Relaxed structures: Fm-3m HoTe(100) on Fddd TiSi2(111)

7 cells of HoTe(100) on 6 of TiSi2(111), with [01-3] along [10-1]; the film is strained by +4.3% and −0.2% in the plane and −0.2% along its normal. The learned potential PET-MAD placed the film on the substrate, for up to three pairs of terminations. DFT then relaxed up to 6 Å on each side of the interface, with the rest of the substrate held and the rest of the film rigid, and the same atoms of each slab alone.

The interface (28 Ho, 96 Si, 28 Te and 48 Ti atoms), relaxed in r2SCAN+rVV10:
200
Lattice="2.399 9.4581 0 -13.0699 4.729 0 0 0 40.32" pbc="T T F"
Si -10.675 3.969 6.971
Si -5.919 3.969 6.971
Si -1.162 3.969 6.971
Si -9.476 8.698 6.971
Si -4.719 8.698 6.971
Si 0.037 8.698 6.971
Si -4.622 2.034 7.55
Si 0.135 2.034 7.55
Si -8.179 6.763 7.55
Si -3.422 6.763 7.55
Si 1.334 6.763 7.55
Si -6.979 11.492 7.55
Ti -8.252 4.309 7.894
Ti -3.495 4.309 7.894
Ti -11.808 9.039 7.894
Ti -7.052 9.039 7.894
Ti -2.296 9.039 7.894
Ti -10.609 13.768 7.894
Ti -2.32 1.538 8.694
Ti -10.633 6.267 8.694
Ti -5.877 6.267 8.694
Ti -1.121 6.267 8.694
Ti -9.434 10.996 8.694
Ti -4.678 10.996 8.694
Si -5.832 3.755 9.306
Si -1.075 3.755 9.306
Si -9.389 8.484 9.306
Si -4.632 8.484 9.306
Si 0.124 8.484 9.306
Si -8.189 13.213 9.306
Si 0.089 0.939 10.036
Si -8.225 5.668 10.036
Si -3.468 5.668 10.036
Si 1.288 5.668 10.036
Si -7.025 10.397 10.036
Si -2.269 10.397 10.036
Si -8.295 3.168 10.308
Si -3.538 3.168 10.308
Si -11.852 7.897 10.308
Si -7.095 7.897 10.308
Si -2.339 7.897 10.308
Si -10.652 12.626 10.308
Si -10.696 5.144 11.282
Si -5.939 5.144 11.282
Si -1.183 5.144 11.282
Si -9.496 9.873 11.282
Si -4.74 9.873 11.282
Si 0.017 9.873 11.282
Ti -5.882 2.582 11.592
Ti -1.125 2.582 11.592
Ti -9.439 7.311 11.592
Ti -4.682 7.311 11.592
Ti 0.074 7.311 11.592
Ti -8.239 12.04 11.592
Ti -8.272 4.511 12.499
Ti -3.515 4.511 12.499
Ti -11.829 9.24 12.499
Ti -7.072 9.24 12.499
Ti -2.316 9.24 12.499
Ti -10.629 13.969 12.499
Si -3.495 1.989 12.823
Si -11.808 6.718 12.823
Si -7.052 6.718 12.823
Si -2.295 6.718 12.823
Si -10.608 11.447 12.823
Si -5.852 11.447 12.823
Si -10.629 3.903 13.752
Si -5.873 3.903 13.752
Si -1.116 3.903 13.752
Si -9.43 8.632 13.752
Si -4.673 8.632 13.752
Si 0.083 8.632 13.752
Si -1.179 1.402 14.033
Si -9.492 6.131 14.033
Si -4.736 6.131 14.033
Si 0.021 6.131 14.033
Si -8.293 10.86 14.033
Si -3.536 10.86 14.033
Si -8.313 3.315 14.962
Si -3.557 3.315 14.962
Si -11.87 8.044 14.962
Si -7.114 8.044 14.962
Si -2.357 8.044 14.962
Si -10.671 12.773 14.962
Ti -11.85 5.522 15.286
Ti -7.093 5.522 15.286
Ti -2.337 5.522 15.286
Ti -10.65 10.251 15.286
Ti -5.894 10.251 15.286
Ti -1.137 10.251 15.286
Ti -5.937 2.722 16.219
Ti -1.193 2.717 16.211
Ti -9.501 7.447 16.203
Ti -4.732 7.445 16.214
Ti 0.024 7.438 16.209
Ti -8.294 12.181 16.196
Si -9.445 4.905 16.514
Si -4.687 4.892 16.484
Si 0.072 4.887 16.499
Si -8.243 9.63 16.484
Si -3.494 9.629 16.487
Si 1.259 9.629 16.519
Si -3.534 2.142 17.484
Si -11.844 6.863 17.472
Si -7.074 6.884 17.456
Si -2.312 6.857 17.479
Si -10.63 11.583 17.486
Si -5.86 11.619 17.485
Si -11.91 4.352 17.725
Si -10.71 9.082 17.75
Si -5.947 9.094 17.749
Si -1.196 9.068 17.733
Si -7.131 4.364 17.797
Si -2.392 4.354 17.753
Si -4.815 6.226 18.498
Si -0.017 6.246 18.527
Si -9.508 6.289 18.548
Si -8.281 11.021 18.486
Si -3.552 10.953 18.51
Si -1.225 1.544 18.582
Ti -3.575 8.44 19.043
Ti -8.31 8.526 19.004
Ti 0.022 3.748 19.123
Ti 1.188 8.462 19.107
Ti -4.763 3.731 19.221
Ti -9.47 3.777 19.161
Ti -2.333 5.647 19.91
Ti -11.858 5.686 19.867
Ti -7.154 5.799 19.872
Ti -10.592 10.398 19.914
Ti -1.172 10.382 19.876
Ti -5.831 10.477 19.887
Si -2.364 3.16 20.184
Si -10.701 7.929 20.215
Si -1.219 7.936 20.191
Si -9.524 12.709 20.166
Si -6.045 8.07 20.268
Si -7.297 3.442 20.737
Si -4.653 6.182 20.828
Si -8.147 10.898 20.84
Si -1.11 1.122 20.915
Si 0.148 6.022 20.856
Si -3.423 10.974 20.86
Si -9.46 5.93 20.951
Ho -8.473 8.408 22.121
Ho -3.217 8.445 22.254
Ho -10.053 13.885 22.81
Ho -2.676 2.376 22.942
Ho -6.246 5.046 22.923
Ho -6.055 11.309 22.905
Ho 0.216 5.687 23.662
Te -0.09 8.772 23.831
Te 0.33 2.643 23.885
Te -9.32 4.647 23.866
Te -2.908 5.414 23.869
Te -5.981 8.209 23.884
Te -9.766 10.825 23.882
Te -5.606 2.139 23.986
Ho 0.451 2.681 26.849
Ho -9.248 4.733 26.84
Ho -2.97 5.414 26.85
Ho -0.06 8.806 26.837
Te 0.194 5.744 26.936
Ho -6.326 8.121 26.867
Ho -9.713 10.802 26.852
Ho -3.445 11.491 26.92
Te -2.695 2.377 27.009
Te -6.1 5.084 26.959
Te -9.473 7.77 26.986
Te -3.184 8.454 27.023
Te -6.58 11.154 26.977
Te -9.986 13.84 26.987
Te 0.456 2.713 29.848
Te -9.222 4.74 29.848
Te -2.935 5.415 29.848
Te -6.327 8.118 29.848
Te -0.04 8.793 29.848
Te -9.718 10.82 29.848
Te -3.432 11.495 29.848
Ho -2.689 2.373 30.223
Ho -6.081 5.076 30.223
Ho 0.206 5.751 30.223
Ho -9.473 7.778 30.223
Ho -3.186 8.454 30.223
Ho -6.577 11.156 30.223
Ho -9.969 13.858 30.223
Ho 0.446 2.711 32.764
Ho -9.233 4.738 32.764
Ho -2.946 5.413 32.764
Ho -6.338 8.116 32.764
Ho -0.051 8.791 32.764
Ho -9.729 10.818 32.764
Ho -3.442 11.493 32.764
Te -2.696 2.373 33.338
Te -6.088 5.075 33.338
Te 0.199 5.751 33.338
Te -9.479 7.777 33.338
Te -3.192 8.453 33.338
Te -6.584 11.155 33.338
Te -9.975 13.858 33.338

The strained slab of Fm-3m HoTe(100) alone (28 Ho and 28 Te atoms), relaxed in r2SCAN+rVV10:
56
Lattice="2.399 9.4581 0 -13.0699 4.729 0 0 0 23.04" pbc="T T F"
Te 0.455 2.718 6.63
Te -9.218 4.745 6.63
Te -2.934 5.42 6.627
Te -6.325 8.122 6.63
Te -0.035 8.798 6.627
Te -9.72 10.825 6.63
Te -3.436 11.499 6.626
Ho -2.695 2.378 7.295
Ho -6.075 5.081 7.294
Ho 0.206 5.758 7.294
Ho -9.471 7.784 7.295
Ho -3.178 8.461 7.294
Ho -6.581 11.162 7.294
Ho -9.963 13.866 7.294
Ho 0.461 2.717 9.703
Ho -9.225 4.744 9.704
Ho -2.935 5.419 9.702
Ho -6.325 8.122 9.704
Ho -0.045 8.799 9.701
Ho -9.708 10.825 9.705
Ho -3.416 11.5 9.7
Te -2.678 2.381 10.238
Te -6.078 5.082 10.237
Te 0.213 5.759 10.236
Te -9.466 7.785 10.237
Te -3.183 8.46 10.237
Te -6.564 11.164 10.237
Te -9.968 13.864 10.237
Te 0.453 2.721 12.95
Te -9.226 4.748 12.95
Te -2.939 5.423 12.95
Te -6.33 8.126 12.95
Te -0.044 8.801 12.95
Te -9.722 10.828 12.95
Te -3.435 11.504 12.95
Ho -2.693 2.381 13.325
Ho -6.085 5.084 13.325
Ho 0.202 5.759 13.325
Ho -9.476 7.786 13.325
Ho -3.189 8.461 13.325
Ho -6.581 11.164 13.325
Ho -9.972 13.866 13.325
Ho 0.442 2.719 15.866
Ho -9.236 4.746 15.866
Ho -2.95 5.421 15.866
Ho -6.341 8.123 15.866
Ho -0.054 8.799 15.866
Ho -9.733 10.826 15.866
Ho -3.446 11.501 15.866
Te -2.7 2.381 16.44
Te -6.091 5.083 16.44
Te 0.196 5.759 16.44
Te -9.483 7.785 16.44
Te -3.196 8.461 16.44
Te -6.588 11.163 16.44
Te -9.979 13.866 16.44
